Relaxed surfaces of C5Al3Zr4Bi2Na (P-6m2)

Miller indices refer to the conventional cell with roughly a = 3.4 Å, c = 23.8 Å. A slab's termination, or an adsorbate's site, needn't be the most stable one. Unless it was free, the lattice is the bulk crystal's, which may come from another functional.

A (0001) slab (6 Al, 4 Bi, 10 C, 2 Na and 8 Zr atoms), relaxed in r2SCAN:
30
Lattice="3.3973 0 0 0 5.8842 0 0 0 38.6527" pbc="T T F"
Na 0 0.022 7.415
Bi 1.699 0.979 10.099
Bi 0 3.909 10.075
Zr 0 1.962 12.583
Zr 1.699 4.903 12.572
C 0 0.003 13.788
C 1.699 2.94 13.782
Zr 1.699 0.973 15.129
Zr 0 3.929 15.103
C 1.699 4.907 16.611
C 0 1.958 16.708
Al 1.699 2.98 17.324
Al 0 5.844 17.341
Al 0 1.959 19.196
C 1.699 2.941 19.322
C 0 5.883 19.331
Al 1.699 4.901 19.457
Al 0 0.038 21.329
Al 1.699 2.902 21.312
C 1.699 4.9 21.945
C 0 1.965 22.042
Zr 0 3.915 23.523
Zr 1.699 0.987 23.55
C 1.699 2.945 24.865
C 0 5.882 24.871
Zr 0 1.961 26.081
Zr 1.699 4.904 26.069
Bi 1.699 0.967 28.577
Bi 0 3.921 28.554
Na 1.699 2.964 31.238

A (10-10) slab (12 Al, 8 Bi, 20 C, 4 Na and 16 Zr atoms), relaxed in r2SCAN with the first 30 atoms held:
60
Lattice="3.3973 0 0 0 23.6527 0 0 0 29.7106" pbc="T T F"
Zr 1.699 4.211 12.404
Bi 1.699 9.216 12.404
Bi 1.699 14.437 12.404
Zr 1.699 19.442 12.404
C 0 0 13.384
Al 0 1.995 13.384
C 0 5.546 13.384
Na 0 11.826 13.384
C 0 18.107 13.384
Al 0 21.658 13.384
Al 1.699 0 14.365
C 1.699 2.667 14.365
Zr 1.699 6.735 14.365
Zr 1.699 16.918 14.365
C 1.699 20.986 14.365
Zr 0 4.211 15.346
Bi 0 9.216 15.346
Bi 0 14.437 15.346
Zr 0 19.442 15.346
C 1.699 0 16.326
Al 1.699 1.995 16.326
C 1.699 5.546 16.326
Na 1.699 11.826 16.326
C 1.699 18.107 16.326
Al 1.699 21.658 16.326
Al 0 0 17.307
C 0 2.667 17.307
Zr 0 6.735 17.307
Zr 0 16.918 17.307
C 0 20.986 17.307
C 0 0 7.589
Al 0 1.922 7.785
Al 0 21.73 7.785
Al 1.699 0 8.501
C 1.699 2.7 8.536
C 1.699 20.953 8.536
Zr 0 4.182 9.649
Zr 0 19.47 9.649
C 1.699 0 10.496
Al 1.699 1.976 10.466
C 1.699 5.527 10.47
C 1.699 18.126 10.47
Al 1.699 21.677 10.466
Al 0 0 11.444
C 0 2.691 11.403
C 0 20.962 11.403
Zr 0 6.736 11.452
Zr 0 16.917 11.452
Zr 1.699 4.182 18.154
Zr 1.699 19.471 18.154
Bi 1.699 9.232 18.47
Bi 1.699 14.421 18.47
C 0 5.506 19.29
C 0 18.147 19.29
Na 0 11.826 19.723
Zr 1.699 6.698 20.087
Zr 1.699 16.955 20.087
Bi 0 8.894 21.811
Bi 0 14.759 21.811
Na 1.699 11.826 22.694

A (10-11) slab (12 Al, 8 Bi, 20 C, 4 Na and 16 Zr atoms), relaxed in r2SCAN with the first 33 atoms held:
60
Lattice="3.3973 0 0 1.6986 23.835 0 0 0 30.0087" pbc="T T F"
C 1.699 1.799 11.968
Na 3.397 11.01 12.126
Zr 1.699 18.688 12.092
Zr 1.699 5.836 12.47
C 3.397 17.242 12.901
Zr 3.397 3.21 13.132
Al 3.397 20.766 13.339
C 3.397 22.746 13.585
Bi 3.397 8.177 13.75
Zr 1.699 15.941 13.727
Al 1.699 0.89 13.832
C 1.699 19.978 14.229
C 1.699 4.414 14.27
Bi 3.397 13.358 14.394
Al 1.699 22.624 14.559
C 3.397 1.436 14.888
Na 1.699 10.646 15.045
Zr 3.397 18.325 15.012
Zr 3.397 5.473 15.39
C 1.699 16.879 15.821
Zr 1.699 2.847 16.052
Al 1.699 20.403 16.259
C 1.699 22.382 16.505
Zr 3.397 15.578 16.647
Bi 1.699 7.813 16.669
Al 3.397 0.527 16.751
C 3.397 19.615 17.149
C 3.397 4.051 17.19
Bi 1.699 12.995 17.314
Al 3.397 22.261 17.478
C 1.699 1.073 17.808
Zr 1.699 17.962 17.932
Na 3.397 10.283 17.965
Al 3.397 21.545 7.791
C 3.397 23.472 7.833
Al 1.699 1.517 8.267
C 1.699 20.683 8.442
Al 1.699 23.358 8.74
C 3.397 2.188 9.11
Zr 3.397 19.082 9.354
C 1.699 17.663 10.009
Zr 1.699 3.515 10.4
Al 1.699 21.156 10.454
C 1.699 23.107 10.72
Zr 3.397 16.319 10.804
Al 3.397 1.232 10.937
Bi 1.699 13.77 11.092
C 3.397 20.32 11.287
C 3.397 4.755 11.366
Al 3.397 23.01 11.664
Zr 1.699 5.159 18.277
Zr 3.397 2.468 18.806
C 3.397 16.528 18.799
Zr 1.699 15.197 19.405
Bi 3.397 7.459 19.882
C 1.699 3.642 20.059
Bi 3.397 12.875 20.772
Zr 3.397 4.656 21.076
Na 1.699 10.067 21.587
Bi 1.699 6.633 22.802

A (0001) slab (3 Al, 2 Bi, 5 C, 1 Na and 4 Zr atoms), relaxed in r2SCAN with the first 10 atoms held:
15
Lattice="3.3973 0 0 -1.6986 2.9421 0 0 0 36.0419" pbc="T T F"
Zr 1.699 0.981 12.505
C 0 1.961 14.049
Al 0 0 14.721
C 0 0 16.716
Al 0 1.961 16.716
Al 0 0 18.71
C 0 1.961 19.382
Zr 1.699 0.981 20.926
C 0 0 22.262
Zr 0 1.961 23.45
Bi 1.699 0.981 7.447
Zr 0 1.961 9.959
C 0 0 11.174
Bi 1.699 0.981 25.97
Na 0 0 28.834

A (10-12) slab (12 Al, 8 Bi, 20 C, 4 Na and 16 Zr atoms), relaxed in r2SCAN with the first 31 atoms held:
60
Lattice="3.3973 0 0 0 24.3737 0 0 0 29.4795" pbc="T T F"
Al 0 22.006 11.788
Bi 0 7.049 12.11
C 1.699 3.251 12.176
C 0 0.22 12.432
C 0 16.151 12.353
Zr 1.699 14.76 13.018
Al 0 19.597 13.21
Zr 0 4.168 13.414
Bi 0 12.116 13.37
Na 1.699 9.346 13.692
C 0 21.533 13.692
Zr 1.699 1.482 13.757
C 1.699 18.708 14
Al 0 23.468 14.173
Zr 0 16.973 14.579
Al 1.699 21.296 14.643
C 0 2.541 15.031
Bi 1.699 6.339 14.965
C 1.699 15.44 15.208
C 1.699 23.884 15.287
Zr 0 14.05 15.873
Al 1.699 18.887 16.065
Bi 1.699 11.406 16.225
Zr 1.699 3.458 16.269
Na 0 8.635 16.547
C 1.699 20.822 16.547
Zr 0 0.772 16.612
C 0 17.997 16.855
Al 1.699 22.758 17.028
Zr 1.699 16.262 17.434
Al 0 20.586 17.499
Al 0 21.017 7.807
C 0 22.929 8.067
C 1.699 20.09 8.362
Al 0 0.373 8.727
Al 1.699 22.702 8.949
Zr 0 18.399 9.096
C 1.699 0.948 9.641
C 1.699 16.921 9.579
Bi 1.699 12.946 10.123
Zr 0 15.492 10.175
Al 1.699 20.314 10.416
Na 0 10.158 10.653
C 1.699 22.229 10.882
Zr 0 2.13 11.071
C 0 19.398 11.144
Al 1.699 24.154 11.339
Zr 1.699 17.654 11.827
C 1.699 1.799 17.888
Bi 0 5.559 17.982
C 0 14.731 18.125
C 0 23.146 18.117
Zr 1.699 13.337 18.566
Zr 0 2.746 19.155
Zr 1.699 0.017 19.271
Bi 0 10.832 19.583
Na 1.699 7.852 20.036
C 0 0.953 20.717
Bi 1.699 4.601 21.337
Zr 1.699 1.753 21.82

A (10-13) slab (12 Al, 8 Bi, 20 C, 4 Na and 16 Zr atoms), relaxed in r2SCAN with the first 35 atoms held:
60
Lattice="3.3973 0 0 1.6986 25.2459 0 0 0 29.9966" pbc="T T F"
C 3.397 14.907 11.771
Al 3.397 20.789 11.873
Na 1.699 7.994 12.332
Bi 3.397 10.783 12.326
Zr 1.699 13.45 12.275
C 3.397 23.287 12.805
C 3.397 1.082 12.893
Al 3.397 18.234 13.013
Bi 1.699 4.862 13.257
C 1.699 17.261 13.697
C 3.397 20.103 13.71
Zr 3.397 15.472 14.076
Zr 1.699 1.852 14.227
Zr 1.699 24.391 14.264
Al 3.397 21.972 14.408
C 1.699 13.878 14.528
Al 1.699 19.76 14.629
Zr 3.397 12.422 15.031
Na 3.397 6.966 15.089
Bi 1.699 9.755 15.083
C 1.699 0.053 15.649
C 1.699 22.259 15.562
Al 1.699 17.205 15.769
Bi 3.397 3.834 16.013
C 3.397 16.233 16.453
C 1.699 19.074 16.467
Zr 1.699 14.443 16.832
Zr 3.397 0.824 16.984
Zr 3.397 23.362 17.02
Al 1.699 20.943 17.164
C 3.397 12.85 17.284
Al 3.397 18.731 17.386
Na 1.699 5.937 17.845
Bi 3.397 8.726 17.839
Zr 1.699 11.393 17.787
Al 3.397 20.257 7.803
C 1.699 19.277 8.253
C 3.397 22.128 8.28
Zr 3.397 17.509 8.791
C 1.699 15.987 9.103
Al 1.699 21.797 9.128
Al 3.397 23.858 9.142
Bi 1.699 11.908 9.312
Zr 3.397 14.496 9.548
C 1.699 24.329 10.116
Al 1.699 19.263 10.318
C 3.397 18.272 10.939
C 1.699 21.114 10.998
Zr 1.699 16.46 11.416
Zr 1.699 0.091 11.67
Al 1.699 22.973 11.667
C 3.397 21.176 18.278
C 1.699 24.223 18.433
Bi 1.699 2.632 18.914
Zr 1.699 22.26 19.562
Zr 3.397 24.976 19.836
C 3.397 22.948 21.116
Na 3.397 3.919 21.3
Bi 3.397 1.061 22.393
Zr 1.699 23.469 22.371

A (11-24) slab (21 Al, 14 Bi, 35 C, 7 Na and 28 Zr atoms), relaxed in r2SCAN with the first 37 atoms held:
105
Lattice="5.8842 0 0 0 24.6093 0 0 0 26.2684" pbc="T T F"
Zr 1.961 15.322 11.275
C 0 3.455 11.4
Na 2.942 9.96 11.502
C 2.942 22.264 11.502
Al 4.904 22.264 11.502
C 0 16.465 11.603
Zr 1.961 4.597 11.728
Zr 3.923 17.748 11.972
Al 2.942 24.182 12.052
C 4.904 0.218 12.238
Bi 0.981 12.469 12.222
Bi 3.923 6.981 12.413
C 1.961 19.232 12.398
Al 0 19.878 12.583
Zr 0.981 1.702 12.664
Zr 4.904 14.853 12.907
C 2.942 2.986 13.033
Na 0 9.491 13.134
C 0 21.795 13.134
Al 1.961 21.795 13.134
C 2.942 15.996 13.236
Zr 4.904 4.128 13.361
Zr 0.981 17.279 13.604
Al 0 23.713 13.685
Bi 3.923 12 13.855
C 1.961 24.359 13.871
Bi 0.981 6.512 14.046
C 4.904 18.763 14.03
Al 2.942 19.409 14.216
Zr 3.923 1.233 14.297
Zr 1.961 14.384 14.54
C 0 2.517 14.665
Na 2.942 9.022 14.767
C 2.942 21.326 14.767
Al 4.904 21.326 14.767
C 0 15.527 14.868
Zr 1.961 3.659 14.994
Bi 0.987 8.137 7.056
Na 2.706 10.952 7.353
C 4.731 20.758 7.853
Al 2.842 21.272 7.945
Zr 4.105 3.007 7.996
Zr 1.777 16.458 8.062
C 2.921 23.202 8.215
Al 4.786 22.702 8.283
C 5.845 4.248 8.353
Zr 1.732 5.434 8.399
Bi 0.993 13.701 8.397
C 5.881 17.353 8.547
Bi 3.86 7.957 8.587
Al 3.009 0.479 8.706
Zr 4.084 18.879 8.846
C 4.884 1.328 9.074
C 2.012 20.027 9.216
Na 5.826 10.613 9.254
Al 0.18 20.777 9.317
Zr 0.96 2.57 9.494
C 2.943 3.931 9.695
Zr 4.904 15.807 9.667
C 2.922 16.96 9.926
C 0.034 22.734 9.873
Al 1.974 22.99 9.92
Zr 4.856 5.121 10.11
Bi 3.772 13.011 10.221
Al 5.806 0.041 10.38
Bi 0.887 7.545 10.424
Zr 1.021 18.234 10.431
C 1.946 0.609 10.585
C 4.927 19.675 10.785
Al 2.946 20.38 10.984
Zr 3.914 2.16 11.095
Zr 3.914 16.821 15.174
Al 2.946 23.211 15.285
C 4.927 23.916 15.484
C 1.946 18.373 15.683
Zr 1.021 0.748 15.837
Bi 0.887 11.436 15.845
Al 5.806 18.941 15.888
Bi 3.772 5.971 16.048
Zr 4.856 13.86 16.159
C 2.922 2.021 16.342
Al 1.974 20.601 16.348
C 0.034 20.857 16.396
Zr 4.904 3.175 16.602
C 2.943 15.05 16.574
Zr 0.96 16.412 16.775
Na 5.826 8.369 17.015
Al 0.18 22.814 16.951
C 2.012 23.564 17.053
C 4.884 17.654 17.195
Zr 4.084 0.102 17.422
Al 3.009 18.502 17.562
C 5.881 1.628 17.722
Bi 3.86 11.024 17.681
Bi 0.993 5.28 17.872
Zr 1.732 13.548 17.869
C 5.845 14.734 17.915
Al 4.786 20.889 17.985
C 2.921 20.389 18.054
Zr 1.777 2.523 18.206
Zr 4.105 15.974 18.272
Al 2.842 22.319 18.323
C 4.731 22.833 18.415
Na 2.706 8.03 18.915
Bi 0.987 10.845 19.212

A (11-21) slab (21 Al, 14 Bi, 35 C, 7 Na and 28 Zr atoms), relaxed in r2SCAN with the first 38 atoms held:
105
Lattice="5.8842 0 0 2.9421 23.7137 0 0 0 26.7493" pbc="T T F"
Al 2.942 1.625 11.222
C 4.904 2.295 11.271
Zr 0.981 3.835 11.381
C 2.942 5.167 11.477
Zr 4.904 6.352 11.562
Bi 6.865 8.827 11.74
Na 2.942 11.431 11.927
Bi 6.865 14.035 12.114
Zr 4.904 16.51 12.291
C 2.942 17.695 12.377
Zr 6.865 19.027 12.472
C 4.904 20.567 12.583
Al 2.942 21.237 12.631
C 2.942 23.227 12.774
Al 4.904 23.227 12.774
Al 5.884 1.503 12.917
C 1.961 2.173 12.965
Zr 3.923 3.713 13.075
C 5.884 5.045 13.171
Zr 1.961 6.231 13.256
Bi 3.923 8.705 13.434
Na 5.884 11.309 13.621
Bi 3.923 13.913 13.808
Zr 7.846 16.388 13.986
C 5.884 17.573 14.071
Zr 3.923 18.905 14.167
C 7.846 20.445 14.277
Al 5.884 21.116 14.325
C 5.884 23.105 14.468
Al 7.846 23.105 14.468
Al 2.942 1.381 14.611
C 4.904 2.052 14.659
Zr 0.981 3.592 14.77
C 2.942 4.923 14.865
Zr 4.904 6.109 14.951
Bi 6.865 8.583 15.128
Na 2.942 11.188 15.315
Bi 6.865 13.792 15.502
Na 2.453 11.749 7.56
C 5.935 23.593 7.653
C 7.717 21.11 7.805
Al 5.843 21.627 7.788
Al 7.812 23.084 7.809
Al 3.351 1.736 7.897
Bi 6.606 8.896 7.907
C 5.038 2.703 8.008
Zr 0.992 3.942 8.231
Zr 4.719 6.495 8.212
C 2.9 5.376 8.266
Bi 6.645 14.523 8.31
Zr 4.759 16.857 8.95
C 2.964 17.961 9.203
Zr 7.054 19.465 9.187
C 4.988 20.725 9.3
Al 3.144 21.418 9.253
Bi 3.713 9.03 9.436
C 3.019 23.442 9.394
Al 4.952 23.66 9.364
Al 5.86 1.693 9.513
C 1.996 2.357 9.516
Zr 3.941 3.924 9.692
C 5.875 5.261 9.742
Na 5.811 11.598 9.677
Zr 1.923 6.503 9.797
Bi 3.755 14.198 9.854
Zr 7.815 16.639 10.518
C 5.884 17.843 10.622
Zr 3.977 19.163 10.836
C 7.878 20.674 10.914
Al 5.901 21.402 10.965
Al 7.871 23.334 11.069
C 5.905 23.37 11.082
Zr 4.905 16.233 15.678
C 2.961 17.437 15.736
Zr 6.872 18.773 15.79
C 4.913 20.408 15.976
Al 2.896 20.995 16.038
C 3.018 22.962 16.146
Al 5.979 1.234 16.158
Al 4.969 22.76 16.186
C 1.963 2.006 16.343
Zr 3.936 3.414 16.466
C 5.871 4.743 16.621
Zr 1.919 5.995 16.732
Bi 3.697 8.464 17.422
Zr 7.859 16.087 17.404
Zr 3.94 18.735 17.44
C 5.923 17.36 17.497
Na 5.799 11.054 17.575
C 7.868 20.029 17.59
Bi 3.753 13.614 17.789
Al 5.997 20.924 17.805
Al 7.874 23.328 17.752
Al 3.018 1.116 17.921
C 4.993 1.663 17.859
Zr 0.976 3.237 17.917
C 5.997 22.888 17.861
C 2.901 4.622 18.081
Zr 4.702 5.787 18.276
Bi 6.594 8.117 18.933
C 2.972 17.335 18.916
Zr 4.779 16.171 19.003
Zr 7.097 18.607 18.973
Bi 6.585 13.785 19.406
Na 2.435 10.914 19.68

A (11-22) slab (21 Al, 14 Bi, 35 C, 7 Na and 28 Zr atoms), relaxed in r2SCAN with the first 39 atoms held:
105
Lattice="5.8842 0 0 0 23.8955 0 0 0 26.5502" pbc="T T F"
Zr 4.904 5.942 11.222
C 0 17.44 11.157
Zr 3.923 18.761 11.347
Bi 0.981 8.397 11.574
C 1.961 20.29 11.566
Al 0 20.955 11.662
Na 2.942 10.982 11.945
C 0 22.929 11.945
Al 1.961 22.929 11.945
Al 0 1.008 12.229
C 1.961 1.674 12.325
Bi 0.981 13.566 12.317
Zr 3.923 3.202 12.544
C 0 4.524 12.734
Zr 4.904 16.022 12.669
C 2.942 17.198 12.838
Zr 1.961 5.7 12.903
Zr 0.981 18.52 13.028
C 4.904 20.048 13.248
Bi 3.923 8.156 13.256
Al 2.942 20.714 13.343
Na 0 10.74 13.627
C 2.942 22.688 13.627
Al 4.904 22.688 13.627
Al 2.942 0.767 13.91
C 4.904 1.432 14.006
Bi 3.923 13.325 13.998
Zr 0.981 2.961 14.226
C 2.942 4.282 14.415
Zr 1.961 15.78 14.351
C 0 16.957 14.52
Zr 4.904 5.459 14.584
Zr 3.923 18.278 14.71
Bi 0.981 7.914 14.937
C 1.961 19.807 14.929
Al 0 20.472 15.025
Na 2.942 10.499 15.308
C 0 22.446 15.308
Al 1.961 22.446 15.308
Na 2.613 11.443 7.617
Bi 0.7 8.68 7.673
Zr 1.693 16.916 7.662
Zr 1.21 3.836 7.767
C 2.973 5.103 7.912
Zr 4.782 6.265 7.904
C 5.814 17.988 7.952
Zr 3.892 19.325 8.227
Bi 0.94 14.216 8.342
C 2.049 20.91 8.398
Al 0.08 21.455 8.413
C 0.106 23.384 8.576
Al 1.987 22.949 8.652
Al 0.106 1.447 8.759
C 1.981 2.318 9.045
Zr 3.939 3.595 9.283
C 0.039 4.971 9.327
Bi 3.797 8.713 9.345
Zr 4.91 16.517 9.321
C 2.924 17.746 9.415
Zr 1.975 6.237 9.51
Na 5.863 11.335 9.711
Zr 0.987 19.072 9.697
C 4.899 20.453 9.888
Al 3.04 21.215 10.128
Bi 3.766 13.838 10.201
C 3.015 23.192 10.28
Al 4.965 23.411 10.26
Al 2.892 1.25 10.53
C 4.912 1.823 10.629
Zr 0.989 3.442 10.93
Zr 1.932 16.244 10.922
C 2.958 4.769 11.079
Al 0.014 0.497 15.562
C 1.989 1.217 15.663
Zr 3.973 2.708 15.849
Bi 0.817 13.009 16.045
Zr 4.816 15.499 16.072
C 5.882 4.01 16.157
Zr 1.931 5.203 16.343
C 2.904 16.713 16.276
Zr 0.981 18.04 16.391
C 4.922 19.598 16.669
Al 2.909 20.277 16.726
Al 4.932 22.038 16.996
C 3 22.233 16.974
Bi 3.776 7.58 17.161
Al 3.13 0.345 17.26
C 4.977 1.041 17.27
Zr 1.165 2.293 17.474
C 2.962 3.792 17.564
Na 5.735 10.205 17.663
C 5.808 16.481 17.692
Zr 1.688 15.327 17.755
Zr 4.76 4.869 17.899
Bi 3.786 12.822 17.939
Zr 3.899 17.929 17.863
C 2.077 19.169 18.153
Al 0.388 20.126 18.311
Al 1.913 22.475 18.582
Al 5.833 0.037 18.716
C 1.824 0.55 18.732
Bi 0.776 7.178 18.668
C 0.034 21.96 18.702
Bi 0.913 12.873 19.475
Na 2.536 10.005 19.554

A (11-23) slab (21 Al, 14 Bi, 35 C, 7 Na and 28 Zr atoms), relaxed in r2SCAN with the first 39 atoms held:
105
Lattice="5.8842 0 0 2.9421 24.1955 0 0 0 26.4118" pbc="T T F"
C 4.904 19.442 11.146
C 2.942 3.633 11.215
Al 2.942 20.099 11.288
Bi 3.923 12.682 11.428
Zr 4.904 4.795 11.466
C 2.942 22.049 11.708
Al 4.904 22.049 11.708
Bi 0.981 7.22 11.988
Zr 1.961 15.108 11.95
Al 2.942 23.999 12.128
C 5.884 16.27 12.2
C 1.961 0.461 12.27
Na 2.942 9.772 12.538
Zr 3.923 17.575 12.482
Zr 3.923 1.97 12.595
C 7.846 19.084 12.807
C 5.884 3.275 12.876
Al 5.884 19.741 12.948
Zr 1.961 4.437 13.126
Bi 6.865 12.325 13.088
C 5.884 21.691 13.368
Al 7.846 21.691 13.368
Bi 3.923 6.862 13.649
Zr 4.904 14.75 13.611
Al 5.884 23.641 13.789
C 4.904 0.103 13.93
C 2.942 15.912 13.861
Zr 6.865 17.217 14.142
Na 5.884 9.415 14.199
Zr 0.981 1.612 14.255
C 2.942 2.917 14.537
C 4.904 18.726 14.467
Al 2.942 19.383 14.609
Bi 3.923 11.967 14.749
Zr 4.904 4.079 14.787
C 2.942 21.333 15.029
Al 4.904 21.333 15.029
Bi 0.981 6.504 15.309
Zr 1.961 14.392 15.271
Na 2.112 6.466 6.489
Bi 5.13 7.846 6.739
Na 4.333 10.846 6.977
Bi 3.744 13.766 7.755
Zr 6.702 18.854 7.776
Zr 1.147 2.934 7.86
Al 2.955 20.739 7.953
C 2.891 4.223 8.079
Zr 4.724 5.295 8.117
C 4.986 20.199 8.077
C 3.037 22.69 8.348
Al 4.888 22.232 8.45
Al 0.111 0.434 8.714
Zr 7.799 15.905 8.684
C 5.924 17.128 8.915
C 1.959 1.327 9.047
Na 6.775 9.106 9.226
Bi 6.839 13.129 9.295
Zr 4.011 18.361 9.288
Zr 3.905 2.575 9.37
C 5.91 3.949 9.519
C 7.836 19.73 9.521
Bi 3.824 7.616 9.828
Al 6.009 20.46 9.848
Zr 1.972 5.155 9.87
Al 7.915 22.565 10.034
C 5.949 22.414 10.06
Zr 4.923 15.49 10.2
Al 2.896 0.151 10.443
C 2.959 16.639 10.524
C 4.907 0.737 10.583
Zr 6.9 17.913 10.912
Zr 0.971 2.299 11.004
Al 2.954 23.252 15.416
C 5.859 15.559 15.551
C 4.932 23.969 15.565
Zr 3.903 16.898 15.816
Zr 3.973 1.24 15.85
C 7.868 18.435 16.182
C 5.883 2.518 16.252
Al 5.852 19.07 16.281
Zr 1.944 3.693 16.519
Na 3.004 8.937 16.495
Al 7.869 20.77 16.672
C 5.94 21.008 16.671
Bi 6.92 11.504 17.044
Zr 4.923 14.034 17.065
C 2.905 15.113 17.125
Al 6.077 22.979 17.102
C 7.919 23.697 17.159
Zr 1.162 0.702 17.448
Zr 6.689 16.586 17.404
Bi 3.879 5.981 17.467
C 2.965 2.205 17.639
C 4.944 17.906 17.581
Al 3.254 18.801 17.855
Zr 4.773 3.227 18.057
Al 4.837 21.121 18.281
C 2.958 20.617 18.382
Bi 3.966 11.359 18.532
Al 2.88 22.572 18.524
Zr 2.03 13.894 18.613
C 6.123 14.841 18.58
C 4.76 23.083 18.575
Bi 0.821 5.545 18.867
Na 5.796 8.655 18.865

A (11-22) slab (21 Al, 14 Bi, 35 C, 7 Na and 28 Zr atoms), relaxed in r2SCAN with the first 38 atoms held:
105
Lattice="5.8842 0 0 0 23.8955 0 0 0 26.6444" pbc="T T F"
Zr 3.923 18.761 11.222
Bi 0.981 8.397 11.449
C 1.961 20.29 11.441
Al 0 20.955 11.537
Na 2.942 10.982 11.82
C 0 22.929 11.82
Al 1.961 22.929 11.82
Al 0 1.008 12.104
C 1.961 1.674 12.199
Bi 0.981 13.566 12.191
Zr 3.923 3.202 12.419
Zr 4.904 16.022 12.544
C 0 4.524 12.609
C 2.942 17.198 12.713
Zr 1.961 5.7 12.778
Zr 0.981 18.52 12.903
Bi 3.923 8.156 13.13
C 4.904 20.048 13.122
Al 2.942 20.714 13.218
Na 0 10.74 13.502
C 2.942 22.688 13.502
Al 4.904 22.688 13.502
Al 2.942 0.767 13.785
C 4.904 1.432 13.881
Bi 3.923 13.325 13.873
Zr 0.981 2.961 14.1
Zr 1.961 15.78 14.226
C 2.942 4.282 14.29
C 0 16.957 14.395
Zr 4.904 5.459 14.459
Zr 3.923 18.278 14.584
Bi 0.981 7.914 14.812
C 1.961 19.807 14.804
Al 0 20.472 14.899
Na 2.942 10.499 15.183
C 0 22.446 15.183
Al 1.961 22.446 15.183
Al 0 0.525 15.467
Na 2.788 11.547 7.549
Zr 1.732 16.945 7.525
Bi 1.021 8.756 7.694
C 3.164 5.243 7.829
Zr 4.955 6.192 7.752
C 5.823 17.917 7.844
Zr 3.925 19.315 8.113
Bi 0.989 14.24 8.184
C 2.093 20.595 8.18
Al 0.409 21.576 8.312
C 0.116 23.464 8.43
Al 1.993 0.003 8.668
Al 0.049 1.525 8.797
C 2.002 1.989 9.012
Zr 3.722 3.594 9.108
Bi 3.994 8.685 9.17
Zr 4.917 16.496 9.21
C 5.831 5.064 9.318
Zr 1.958 6.151 9.297
C 2.934 17.716 9.314
Na 0.067 11.395 9.6
Zr 0.998 19.056 9.581
C 4.947 20.564 9.701
Al 2.964 21.251 9.857
Bi 3.753 13.82 10.101
Al 4.971 23.172 10.087
C 3.022 23.183 10.163
C 4.922 1.937 10.547
Al 3.021 1.236 10.57
Zr 0.946 3.413 10.766
Zr 1.932 16.236 10.809
C 2.907 4.747 10.902
C 5.874 17.436 11.045
Zr 4.868 5.966 11.121
C 1.97 1.187 15.538
Zr 3.959 2.734 15.672
Bi 0.804 13.027 15.928
C 0.02 4.052 15.955
Zr 4.814 15.548 15.989
Zr 1.977 5.229 16.207
C 2.914 16.767 16.203
Zr 0.983 18.104 16.302
Al 3.007 20.262 16.417
C 4.911 19.586 16.465
C 3.043 22.199 16.836
Al 5.004 22.036 16.922
Bi 3.755 7.63 17.037
Al 3.007 0.23 17.101
C 4.941 0.979 17.302
Zr 1.099 2.462 17.322
Na 5.744 10.2 17.529
C 3.027 3.71 17.589
Zr 1.7 15.364 17.624
C 5.847 16.559 17.576
Zr 4.911 4.964 17.729
Bi 3.82 12.862 17.804
Zr 3.927 18.054 17.808
C 2.078 19.49 18.026
Al 2.007 21.484 18.321
Al 0.088 19.886 18.507
Bi 0.823 7.195 18.606
C 0.158 21.938 18.59
Al 0.365 23.844 18.614
C 2.06 0.961 18.745
Zr 3.815 2.151 18.867
Bi 0.935 12.881 19.308
Na 2.568 10.003 19.413
